Relaxed structures: CaHf on amorphous ZrO2

The learned potential PET-MAD made the oxide and the electrode by melting and quenching. DFT then relaxed the atoms toward forces of 0.1 eV/Å.

A periodic stack of oxide and electrode (Ca19Hf18O84Zr42), relaxed in r2SCAN:
163
Lattice="10.5 0 0 0 10.5 0 0 0 24.7757" pbc="T T T"
Zr 3.884 0.177 0.037
Zr 7.515 1.792 0.128
Zr 3.692 3.429 0.151
O 6.035 0.166 0.663
O 4.362 8.718 0.695
O 1.802 2.888 0.933
O 7.209 3.729 0.982
O 5.844 6.658 0.977
Zr 10.007 6.842 1.043
O 7.841 8.476 1.336
O 2.119 0.122 1.363
O 4.378 1.905 1.357
O 9.782 2.809 1.357
O 3.655 5.028 1.488
O 1.799 7.426 1.594
Zr 3.909 7.196 1.853
O 10.327 10.476 1.995
O 7.811 1.248 2.139
O 9.143 5.467 2.438
Zr 0.896 1.805 2.452
Zr 5.739 1.023 2.74
Zr 8.511 9.728 2.665
Zr 8.325 3.488 2.779
Zr 1.422 9.067 2.784
O 9.936 7.942 2.941
O 3.533 8.772 3.172
O 2.201 2.96 3.511
Zr 3.273 4.664 3.497
O 6.575 9.878 3.59
O 6.475 2.673 3.694
O 4.678 6.303 3.719
O 9.921 2.545 3.895
O 1.913 5.855 4.137
O 1.611 0.457 4.167
O 4.362 0.862 4.277
Zr 8.998 6.379 4.371
O 8.155 4.439 4.588
O 8.866 9.808 4.723
O 4.265 3.755 4.998
O 1.737 8.553 4.973
Zr 3.565 9.622 5.012
O 7.329 7.3 5.151
Zr 2.895 2.104 5.277
Zr 0.214 9.874 5.547
Zr 5.351 6.562 5.583
Zr 6.257 2.985 5.712
O 10.259 5.365 5.734
Zr 7.089 9.537 5.687
Zr 9.905 3.243 5.786
Zr 1.369 6.656 5.912
O 5.145 8.695 5.949
O 6.52 0.922 6.344
O 1.525 3.105 6.396
O 10.148 1.231 6.519
O 2.879 0.349 6.556
O 5.95 4.911 6.592
O 3.478 6.535 6.553
O 8.133 3.122 6.84
Ca 3.735 4.392 7.543
O 7.982 9.321 7.476
Ca 4.712 0.898 8.009
Ca 8.341 1.144 8.002
Ca 1.357 1.31 8.05
Ca 7.503 4.785 8.283
Ca 9.833 8.248 8.407
Ca 3.231 7.566 8.837
Ca 6.634 8.664 9.142
Ca 0.834 4.824 10.13
Hf 6.331 1.815 11.107
Hf 3.395 2.663 11.068
Hf 5.571 4.914 11.053
Hf 0.866 1.027 11.356
Hf 8.631 3.718 11.421
Hf 8.302 6.72 11.386
Hf 3.969 10.253 11.371
Hf 8.414 10.218 11.826
Ca 0.834 8.262 11.86
Hf 5.963 8.115 12.162
Ca 3.006 5.491 13.153
Hf 0.541 2.943 13.46
Hf 5.14 3.151 13.46
Hf 9.839 5.448 13.513
Hf 2.807 1.208 13.635
Hf 6.908 5.564 13.643
Hf 6.014 0.193 13.666
Hf 8.039 2.307 13.79
Hf 10.487 10.45 13.947
Hf 8.316 8.222 13.989
Ca 3.708 8.683 14.698
Ca 1.872 4.072 16.342
Ca 0.603 7.553 16.318
Ca 5.111 2.264 16.626
Ca 8.689 0.342 16.707
Ca 8.776 5.053 16.749
Ca 1.779 0.592 16.9
Ca 5.396 6.079 16.957
O 5.13 4.107 17.988
O 0.328 4.262 17.981
O 9.64 6.878 17.972
O 5.094 0.621 18.23
O 8.225 2.286 18.195
O 1.766 6.733 18.196
O 7.601 9.64 18.225
O 7.193 5.994 18.278
O 10.484 0.586 18.428
O 2.764 2.521 18.407
O 2.441 10.024 18.747
Zr 10.058 2.574 18.912
Zr 8.054 7.861 18.939
Zr 3.164 7.925 18.998
Zr 6.765 0.97 19.302
Zr 6.837 3.901 19.26
O 4.301 6.292 19.34
Zr 0.288 5.878 19.361
Zr 3.69 4.203 19.493
Zr 3.636 1.009 19.595
O 9.156 4.359 19.809
Zr 0.571 10.014 20.142
O 9.632 8.425 20.222
O 1.887 5.016 20.425
O 1.768 8.296 20.469
O 6.872 7.744 20.62
O 10.435 1.674 20.831
O 5.316 4.485 20.822
O 4.438 8.567 20.764
O 7.879 0.064 20.876
O 5.311 0.721 20.881
O 3.478 2.711 21.007
O 7.436 2.756 20.978
O 2.251 0.339 21.208
Zr 5.414 6.455 21.402
O 9.999 6.133 21.529
Zr 6.218 9.501 21.713
Zr 8.809 4.37 21.82
Zr 5.456 2.595 21.959
Zr 1.815 2.231 22.121
O 3.423 6.57 22.238
Zr 2.879 8.625 22.235
Zr 8.874 1.048 22.315
O 0.331 3.834 22.311
O 7.176 5.323 22.306
O 10.264 9.923 22.255
Zr 1.543 5.653 22.469
Zr 9.539 8 22.529
O 1.137 7.588 22.813
O 6.779 1.284 23.032
O 7.689 8.922 23.071
O 4.829 9.586 23.183
O 5.81 7.098 23.288
O 2.428 3.975 23.399
O 3.708 1.747 23.458
O 8.746 3.023 23.468
O 0.709 1.574 23.637
O 5.364 3.875 23.723
O 2.284 9.787 23.782
O 8.973 0.551 24.355
Zr 6.743 5.395 24.426
O 8.531 6.307 24.39
Zr 0.267 3.498 24.497
O 10.072 8.456 24.543
O 0.548 5.492 24.575
Zr 0.477 10.259 24.647
Zr 6.327 8.516 24.76

A periodic stack of oxide and electrode (Ca19Hf18O84Zr42), relaxed in r2SCAN:
163
Lattice="10.5 0 0 0 10.5 0 0 0 25.2211" pbc="T T T"
O 3.921 3.202 0.03
Zr 1.56 5.92 0.039
O 4.337 10.375 0.015
Zr 7.834 2.567 0.096
Zr 3.58 8.509 0.219
O 0.692 0.909 0.397
Zr 2.028 2.473 0.623
O 8.52 0.812 0.838
O 5.972 1.833 0.794
O 4.565 6.837 0.909
O 6.468 4.588 1.01
O 6.493 9.117 1.175
O 1.887 4.379 1.43
O 7.816 6.86 1.381
O 2.179 7.427 1.429
O 10.418 6.345 1.476
Zr 4.929 3.636 1.759
Zr 8.805 5.116 1.938
O 9.244 9.17 1.875
Zr 5.256 0.214 1.983
O 3.576 1.588 2.036
O 8.463 2.996 2.11
Zr 10.005 0.767 2.222
O 3.916 9.169 2.382
O 1.079 2.165 2.625
Zr 0.396 7.942 2.642
O 1.008 9.942 2.815
Zr 7.464 8.318 2.932
O 3.799 4.952 3.001
Zr 3.857 7.057 3.007
O 5.92 6.979 3.247
O 5.788 2.685 3.397
O 10.267 4.553 3.391
O 6.65 10.206 3.422
Zr 1.724 4.088 3.488
Zr 2.458 0.704 3.642
O 7.672 4.947 3.914
O 1.937 7.449 3.94
O 9.117 1.2 4.024
O 9.289 7.617 3.994
Zr 7.796 2.846 4.067
O 2.888 2.667 4.44
O 4.333 0.449 4.854
Zr 6.283 6.128 5.123
O 4.238 6.807 5.162
O 6.94 8.251 5.16
O 1.091 0.827 5.29
Zr 4.696 2.688 5.33
O 1.649 5.052 5.319
Ca 9.841 5.206 5.477
Zr 6.272 10.283 5.524
O 6.66 1.802 5.669
O 8.972 3.111 5.848
O 5.711 4.348 5.914
Zr 2.252 6.879 5.901
Zr 9.795 1.214 6.102
Zr 8.824 8.093 6.161
O 8.402 10.157 6.281
O 0.235 7.376 6.41
Zr 2.759 0.323 6.541
O 7.962 6.221 6.513
O 2.69 8.826 6.758
O 3.964 2.01 7.049
Ca 7.273 3.438 7.421
O 5.607 9.992 7.352
Ca 4.511 8.268 8.138
Ca 0.889 8.62 8.357
Ca 7.534 10.269 8.647
Ca 4.251 1.705 9.236
Ca 8.394 6.369 9.198
Ca 2.676 5.378 9.517
Ca 0.263 2.216 9.671
Hf 7.522 2.424 11.057
Ca 6.146 8.028 11.584
Ca 2.755 9.369 11.569
Ca 9.649 9.743 11.583
Hf 5.157 4.555 11.853
Hf 0.474 6.607 12.004
Hf 1.912 3.708 12.493
Hf 8.284 5.129 12.465
Hf 4.605 1.602 12.614
Hf 9.77 2.376 13.241
Hf 7.124 0.05 13.507
Hf 3.051 6.421 13.555
Hf 6.862 3 13.712
Hf 8.731 7.66 13.889
Hf 5.96 6.298 14.198
Hf 1.083 8.478 14.292
Hf 2.216 1.177 14.424
Hf 3.939 3.818 14.491
Hf 0.139 5.27 14.497
Hf 4.235 9.204 14.639
Hf 5.157 1.252 15.394
Ca 9.469 0.609 16.158
Ca 7.905 4.353 16.302
Ca 6.949 8.819 16.757
Ca 1.421 3.58 17.061
Ca 2.997 6.932 17.28
Ca 9.863 7.235 17.542
Ca 3.224 0.234 17.713
O 8.058 0.174 17.961
Zr 6.429 1.473 18.215
O 7.731 3.111 18.164
O 2.477 4.996 18.612
O 4.815 6.621 18.732
O 4.775 2.686 18.781
O 8.009 8.136 18.828
O 1.159 7.345 18.909
O 0.226 3.424 19.214
O 5.366 0.04 19.332
O 0.318 10.27 19.34
Zr 4.383 4.643 19.423
O 9.433 5.615 19.427
Zr 4.936 8.468 19.513
Zr 8.84 9.961 19.745
Zr 8.631 3.621 19.829
Zr 0.982 5.488 19.915
O 2.665 0.541 19.986
Zr 0.951 1.704 20.145
O 6.893 5.046 20.227
Zr 1.8 8.908 20.191
O 9.184 1.568 20.432
Zr 8.009 6.842 20.513
O 2.692 3.072 20.583
Zr 4.409 1.713 20.656
O 6.525 2.296 20.837
O 9.575 8.336 20.883
O 6.305 7.859 21.12
O 3.711 8.488 21.137
O 4.219 5.447 21.342
O 7.658 10.146 21.427
O 1.559 7.067 21.459
O 0.758 4.596 21.773
O 8.374 3.692 21.928
Zr 6.004 4.155 21.968
O 0.835 2.002 22.087
Zr 7.828 1.514 22.24
O 9.021 6.29 22.189
O 1.1 9.703 22.157
O 4.971 0.387 22.372
O 4.343 2.908 22.53
Zr 3.436 6.917 22.514
Zr 2.343 3.486 22.681
Zr 10.487 7.892 22.697
Zr 6.145 9.199 22.667
Zr 9.752 4.558 23.232
O 6.1 5.494 23.503
Zr 0.588 0.634 23.569
O 6.615 2.677 23.592
O 9.256 1.877 23.716
O 2.82 5.323 23.665
O 4.78 7.963 23.774
O 7.07 0.15 23.906
O 2.531 1.575 23.915
O 7.374 8.025 23.968
O 9.896 9.373 24.04
Zr 4.816 1.573 24.124
O 0.042 6.308 24.051
O 2.178 7.825 24.103
O 0.957 3.713 24.339
O 8.848 4.376 25.123
Zr 6.319 6.547 25.091
Zr 8.187 9.442 25.205

A periodic stack of oxide and electrode (Ca19Hf18O84Zr42), relaxed in r2SCAN:
163
Lattice="10.5 0 0 0 10.5 0 0 0 25.0757" pbc="T T T"
Zr 10.294 4.376 0.289
O 3.012 0.846 0.357
Zr 3.809 7.35 0.424
Zr 8.629 9.619 0.425
Zr 7.395 6.039 0.495
O 1.476 3.028 0.575
O 2.038 8.366 0.835
O 4.61 9.227 0.862
O 0.198 0.283 1.058
Zr 6.923 2.616 1.105
O 5.394 6.235 1.08
O 9.147 2.894 1.157
O 7.405 7.947 1.322
O 9.879 8.2 1.616
O 5.729 1.118 1.749
O 1.103 5.199 1.678
O 9.088 5.583 1.669
O 3.756 3.955 1.843
Zr 2.451 10.149 1.908
O 6.829 4.495 1.977
Zr 0.974 7.16 2.211
Zr 6.098 9.707 2.377
O 8.261 10.192 2.417
O 3.379 6.848 2.508
Zr 9.811 1.189 2.716
Zr 1.951 3.463 2.789
O 1.589 1.29 2.932
Zr 4.953 5.21 2.909
O 7.827 2.255 3.134
Zr 8.529 7.77 3.239
Zr 8.635 4.204 3.258
O 3.971 9.754 3.276
O 1.653 8.787 3.416
O 10.402 3.089 3.579
O 6.524 8.264 3.806
O 10.429 7.057 4.028
O 7.885 5.997 4.077
O 5.592 3.716 4.182
O 6.026 0.364 4.286
O 2 4.874 4.289
Zr 3.522 7.899 4.335
O 10.153 0.422 4.653
O 3.079 2.502 4.653
O 4.499 6.089 4.78
Zr 6.84 2.186 5.035
Zr 4 0.647 5.073
O 8.774 8.793 5.093
Zr 1.113 1.889 5.207
Zr 0.441 8.902 5.189
O 8.237 3.712 5.28
O 2.101 10.362 5.502
Zr 6.751 9.215 5.634
O 2.065 7.496 5.735
O 4.662 8.92 5.753
Zr 4.199 4.06 5.852
Zr 1.155 5.532 5.951
O 5.128 2.125 6.136
Zr 7.79 5.592 6.165
O 7.268 0.596 6.429
O 0.783 3.506 6.451
O 9.77 5.865 6.699
O 6.04 4.675 6.752
O 6.915 7.511 6.843
Ca 9.246 0.226 7.222
O 2.852 5.286 7.179
O 0.428 9.208 7.24
Ca 4.078 7.416 7.526
Hf 2.103 10.488 7.609
Ca 5.532 1.103 8.091
Hf 1.088 2.542 8.27
Hf 6.122 4.603 8.783
Ca 9.642 5.123 8.864
Hf 7.209 7.34 8.855
Hf 3.153 4.54 9.135
Ca 0.197 8.622 9.597
Hf 3.085 1.623 10.205
Ca 8.919 1.795 10.276
Hf 5.021 6.496 10.795
Hf 3.563 9.175 10.948
Hf 0.92 3.413 11.077
Ca 6.879 9.688 11.056
Ca 5.773 2.74 11.538
Ca 8.171 5.809 11.948
Hf 1.322 0.439 12.116
Ca 1.87 6.247 12.105
Hf 2.642 2.968 13.229
Hf 4.06 0.478 13.402
Hf 5.589 8.285 13.593
Ca 9.465 8.878 13.572
Ca 9.398 2.375 13.771
Hf 2.601 8.689 13.914
Ca 5.594 4.656 14.115
Hf 6.675 0.544 14.481
Hf 1.76 0.798 15.208
Ca 0.924 4.535 15.693
Hf 4.135 2.245 16.028
Hf 4.496 9.786 16.1
Ca 3.962 6.279 16.399
Ca 7.485 7.041 16.655
Ca 1.093 8.357 16.819
Ca 8.842 10.31 16.904
Ca 7.442 3.35 17.091
O 1.018 4.649 17.993
O 3.841 2.562 18.14
O 8.152 5.426 18.234
O 4.561 9.29 18.26
O 10.48 9.39 18.449
O 2.199 7.636 18.599
O 4.227 5.668 18.679
Zr 3.732 0.637 18.812
Zr 2.806 4.105 18.811
O 6.24 7.44 18.787
O 8.171 0.335 19.036
O 9.06 2.74 18.974
Zr 9.837 4.779 19.096
Zr 10.407 1.069 19.239
O 6.409 3.594 19.228
Zr 6.544 9.482 19.34
Zr 3.996 7.6 19.491
Zr 6.451 5.577 19.583
O 5.63 0.829 19.796
O 1.379 2.398 19.913
O 10.336 6.561 19.95
Zr 0.833 8.409 20.032
Zr 7.315 2.003 20.1
O 2.636 9.954 20.194
O 2.762 4.54 20.823
O 0.063 10.27 20.799
O 5.024 8.814 20.857
O 9.998 4.189 21.083
O 7.56 8.849 21.085
O 2.612 7.595 21.206
O 7.781 5.71 21.291
O 5.18 6.189 21.29
O 8.349 1.029 21.672
Zr 1.294 3.424 21.748
O 7.077 3.042 21.943
O 10.33 8.005 22.025
Zr 9.798 6.053 22.104
Zr 3.317 9.448 22.092
Zr 9.166 9.685 22.168
Zr 3.216 5.962 22.472
O 1.203 5.363 22.645
Zr 6.198 8.259 22.569
Zr 6.375 4.801 22.674
O 4.458 4.402 23.071
O 5.156 10.053 23.082
O 1.956 10.346 23.155
Zr 8.393 2.177 23.343
O 2.394 2.59 23.255
O 4.039 7.754 23.364
O 10.304 2.92 23.56
O 6.58 6.574 23.731
O 7.865 8.915 23.68
O 9.706 0.361 23.787
O 9.351 5.767 24.102
Zr 1.104 1.21 24.384
O 7.413 3.97 24.402
O 2.972 5.662 24.603
O 7.379 1.106 24.754
Zr 3.423 3.607 24.8
Zr 5.142 0.505 24.889
O 5.153 2.615 24.896
